Relaxed structures: Fm-3m Li2S(110) on C2/m Ga2O3(100)

3 cells of Li2S(110) on 4 of Ga2O3(100), with [001] along [001]; the film is strained by +2.6% and +1.3% in the plane and −0.7% along its normal. The learned potential PET-MAD placed the film on the substrate, for up to three pairs of terminations. DFT then relaxed up to 6 Å on each side of the interface, with the rest of the substrate held and the rest of the film rigid, and the same atoms of each slab alone.

The interface (64 Ga, 54 Li, 96 O and 27 S atoms), relaxed in r2SCAN+rVV10:
241
Lattice="0 5.807 0 -12.1587 0 0 0 0 53.76" pbc="T T F"
O -10.641 1.219 6.978
O -7.601 1.219 6.978
O -4.562 1.219 6.978
O -1.522 1.219 6.978
O -10.639 4.522 6.996
O -7.599 4.522 6.996
O -4.56 4.522 6.996
O -1.52 4.522 6.996
Ga -9.121 5.777 7.255
Ga -6.081 5.777 7.255
Ga -3.042 5.777 7.255
Ga -0.002 5.777 7.255
Ga -10.639 2.866 7.855
Ga -7.6 2.866 7.855
Ga -4.56 2.866 7.855
Ga -1.52 2.866 7.855
O -9.12 2.854 8.917
O -6.08 2.854 8.917
O -3.04 2.854 8.917
O 0 2.854 8.917
O -9.119 5.8 9.145
O -6.079 5.8 9.145
O -3.04 5.8 9.145
O 0 5.8 9.145
Ga -10.639 5.769 10.16
Ga -7.599 5.769 10.16
Ga -4.559 5.769 10.16
Ga -1.52 5.769 10.16
Ga -9.121 2.958 10.866
Ga -6.081 2.958 10.866
Ga -3.042 2.958 10.866
Ga -0.002 2.958 10.866
O -10.641 4.153 11.001
O -7.601 4.153 11.001
O -4.561 4.153 11.001
O -1.522 4.153 11.001
O -10.64 1.573 11.07
O -7.6 1.573 11.07
O -4.561 1.573 11.07
O -1.521 1.573 11.07
O -9.119 2.749 12.889
O -6.079 2.749 12.889
O -3.04 2.749 12.889
O 0 2.749 12.889
O -9.119 0.141 12.977
O -6.079 0.141 12.977
O -3.04 0.141 12.977
O 0 0.141 12.977
Ga -10.639 1.353 13.057
Ga -7.599 1.353 13.057
Ga -4.559 1.353 13.057
Ga -1.52 1.353 13.057
Ga -9.119 4.341 13.865
Ga -6.079 4.341 13.865
Ga -3.04 4.341 13.865
Ga 0 4.341 13.865
O -10.639 4.299 14.904
O -7.599 4.299 14.904
O -4.559 4.299 14.904
O -1.52 4.299 14.904
O -10.639 1.485 14.988
O -7.599 1.485 14.988
O -4.559 1.485 14.988
O -1.52 1.485 14.988
Ga -9.119 1.442 16.026
Ga -6.079 1.442 16.026
Ga -3.04 1.442 16.026
Ga 0 1.442 16.026
Ga -10.639 4.431 16.834
Ga -7.599 4.431 16.834
Ga -4.559 4.431 16.834
Ga -1.52 4.431 16.834
O -9.119 5.643 16.914
O -6.079 5.643 16.914
O -3.04 5.643 16.914
O 0 5.643 16.914
O -9.119 3.035 17.002
O -6.079 3.035 17.002
O -3.04 3.035 17.002
O 0 3.035 17.002
O -10.639 4.206 18.831
O -7.599 4.206 18.831
O -4.559 4.206 18.831
O -1.52 4.206 18.831
O -10.639 1.599 18.919
O -7.599 1.599 18.919
O -4.559 1.599 18.919
O -1.52 1.599 18.919
Ga -9.119 2.811 18.999
Ga -6.079 2.811 18.999
Ga -3.04 2.811 18.999
Ga 0 2.811 18.999
Ga -10.639 5.799 19.806
Ga -7.599 5.799 19.806
Ga -4.559 5.799 19.806
Ga -1.52 5.799 19.806
O -9.119 5.756 20.845
O -6.079 5.756 20.845
O -3.04 5.756 20.845
O 0 5.756 20.845
O -9.119 2.943 20.929
O -6.079 2.943 20.929
O -3.04 2.943 20.929
O 0 2.943 20.929
Ga -10.639 2.9 21.968
Ga -7.599 2.9 21.968
Ga -4.559 2.9 21.968
Ga -1.52 2.9 21.968
Ga -9.119 0.081 22.776
Ga -6.079 0.081 22.776
Ga -3.04 0.081 22.776
Ga 0 0.081 22.776
O -10.639 1.293 22.855
O -7.599 1.293 22.855
O -4.559 1.293 22.855
O -1.52 1.293 22.855
O -10.639 4.492 22.944
O -7.599 4.492 22.944
O -4.559 4.492 22.944
O -1.52 4.492 22.944
O -6.055 5.647 24.736
O -9.173 5.655 24.743
O -9.176 3.06 24.793
O -6.054 3.065 24.79
O -3.001 5.676 24.787
O -0.013 5.686 24.826
O -2.997 3.043 24.873
O -0.015 3.045 24.944
Ga -7.614 4.229 24.879
Ga -4.526 4.255 24.912
Ga -10.667 4.276 24.955
Ga -1.514 4.277 24.987
Ga -6.027 1.451 25.639
Ga -9.208 1.455 25.656
Ga -2.999 1.45 25.798
Ga -0.013 1.45 25.881
O -7.62 1.439 26.54
O -4.558 1.433 26.747
O -7.638 4.386 26.744
O -4.515 4.384 26.811
O -10.612 1.431 26.869
O -1.532 1.426 26.936
O -10.646 4.379 26.909
O -1.523 4.379 26.965
Ga -6.093 4.364 27.73
Ga -9.084 4.363 27.865
Ga -12.145 4.361 27.988
Ga -3.078 4.363 27.957
Ga -7.563 1.454 28.378
O -6.164 0.147 28.622
O -6.161 2.76 28.593
Ga -4.696 1.454 28.703
O -8.954 0.134 28.846
O -8.957 2.773 28.825
Ga -10.538 1.452 28.859
Ga -1.573 1.451 28.913
O -3.178 2.782 28.945
O -12.102 0.124 29.001
O -3.18 0.126 28.964
O -12.103 2.781 28.983
Li -8.037 0.049 30.826
Li -8.016 2.866 30.841
Li -3.639 2.876 30.945
Li -11.974 0.043 30.995
Li -3.641 0.062 30.955
Li -11.974 2.891 30.983
S -5.65 1.475 31.132
S -10.053 1.469 31.235
S -1.7 1.469 31.28
S -7.876 4.372 32.84
Li -5.785 2.956 32.941
S -3.758 4.373 32.945
Li -5.79 5.794 32.937
Li -9.923 2.974 33.042
S -11.922 4.372 32.983
Li -9.922 5.772 33.043
Li -1.76 2.979 33.096
Li -1.76 5.767 33.098
Li -7.841 0.025 34.938
Li -7.841 2.913 34.938
Li -11.905 0.036 34.992
Li -3.817 0.03 34.966
S -9.873 1.469 34.986
S -5.835 1.47 34.963
S -1.776 1.47 35.01
Li -11.905 2.902 34.992
Li -3.816 2.909 34.966
Li -9.881 0.015 36.961
Li -5.828 0.015 36.961
Li -1.775 0.015 36.961
Li -9.881 2.924 36.961
Li -5.828 2.924 36.961
Li -1.775 2.924 36.961
S -11.908 4.373 36.961
S -7.855 4.373 36.961
S -3.802 4.373 36.961
Li -11.908 0.02 38.947
Li -7.855 0.02 38.947
Li -3.802 0.02 38.947
S -9.881 1.47 38.947
S -5.828 1.47 38.947
S -1.775 1.47 38.947
Li -11.908 2.919 38.947
Li -7.855 2.919 38.947
Li -3.802 2.919 38.947
Li -9.881 0.015 40.934
Li -5.828 0.015 40.934
Li -1.775 0.015 40.934
Li -9.881 2.924 40.934
Li -5.828 2.924 40.934
Li -1.775 2.924 40.934
S -11.908 4.373 40.934
S -7.855 4.373 40.934
S -3.802 4.373 40.934
Li -11.905 0.026 42.911
Li -7.853 0.026 42.911
Li -3.8 0.026 42.911
S -9.88 1.47 42.889
S -5.827 1.47 42.889
S -1.774 1.47 42.889
Li -11.908 2.914 42.91
Li -7.855 2.914 42.91
Li -3.802 2.914 42.91
Li -9.881 0.029 44.88
Li -5.828 0.029 44.88
Li -1.776 0.029 44.88
Li -9.881 2.911 44.881
Li -5.828 2.911 44.881
Li -1.775 2.911 44.881
S -11.906 4.374 44.934
S -7.853 4.374 44.934
S -3.8 4.374 44.934
Li -11.905 0.189 46.768
Li -7.852 0.189 46.768
Li -3.799 0.189 46.768
S -9.877 1.47 46.825
S -5.824 1.47 46.825
S -1.771 1.47 46.825
Li -11.906 2.749 46.764
Li -7.853 2.749 46.764
Li -3.8 2.749 46.764

The strained slab of Fm-3m Li2S(110) alone (54 Li and 27 S atoms), relaxed in r2SCAN+rVV10:
81
Lattice="0 5.807 0 -12.1587 0 0 0 0 28.8" pbc="T T F"
S -9.888 1.47 6.523
S -5.835 1.468 6.525
S -1.782 1.469 6.525
Li -11.914 0.189 6.582
Li -7.863 0.189 6.58
Li -3.809 0.186 6.575
Li -7.864 2.75 6.581
Li -3.814 2.747 6.596
Li -11.917 2.751 6.58
S -11.916 4.373 8.412
S -7.865 4.373 8.411
S -3.811 4.372 8.411
Li -9.891 0.025 8.466
Li -5.839 0.023 8.464
Li -1.787 0.024 8.463
Li -9.888 2.916 8.464
Li -5.839 2.914 8.466
Li -1.782 2.916 8.465
Li -11.918 0.026 10.435
Li -7.865 0.028 10.439
Li -3.811 0.027 10.436
Li -11.918 2.912 10.438
Li -7.867 2.914 10.438
Li -3.812 2.91 10.438
S -9.89 1.469 10.458
S -5.837 1.47 10.458
S -1.786 1.469 10.458
Li -9.893 0.015 12.413
Li -5.84 0.015 12.413
Li -1.787 0.015 12.413
Li -9.892 2.923 12.413
Li -5.84 2.923 12.413
Li -1.787 2.923 12.413
S -11.919 4.373 12.413
S -7.866 4.373 12.413
S -3.813 4.373 12.413
Li -11.919 0.02 14.399
Li -7.866 0.02 14.399
Li -3.813 0.02 14.399
S -9.893 1.469 14.399
S -5.84 1.469 14.399
S -1.787 1.469 14.399
Li -11.919 2.919 14.399
Li -7.866 2.919 14.399
Li -3.813 2.919 14.399
Li -9.893 0.015 16.386
Li -5.84 0.015 16.386
Li -1.787 0.015 16.386
Li -9.892 2.923 16.386
Li -5.84 2.923 16.386
Li -1.787 2.923 16.386
S -11.919 4.373 16.386
S -7.866 4.373 16.386
S -3.813 4.373 16.386
S -9.891 1.469 18.342
S -5.838 1.469 18.342
S -1.786 1.469 18.342
Li -11.917 0.026 18.363
Li -7.864 0.026 18.363
Li -3.811 0.026 18.363
Li -11.919 2.914 18.362
Li -7.866 2.914 18.362
Li -3.813 2.914 18.362
Li -9.893 0.029 20.332
Li -5.84 0.029 20.332
Li -1.787 0.029 20.332
Li -9.892 2.911 20.333
Li -5.84 2.911 20.333
Li -1.787 2.911 20.333
S -11.917 4.373 20.386
S -7.864 4.373 20.386
S -3.812 4.373 20.386
Li -11.916 0.189 22.22
Li -7.863 0.189 22.22
Li -3.81 0.189 22.22
Li -11.917 2.749 22.216
Li -7.864 2.749 22.216
Li -3.812 2.749 22.216
S -9.888 1.469 22.277
S -5.835 1.469 22.277
S -1.783 1.469 22.277
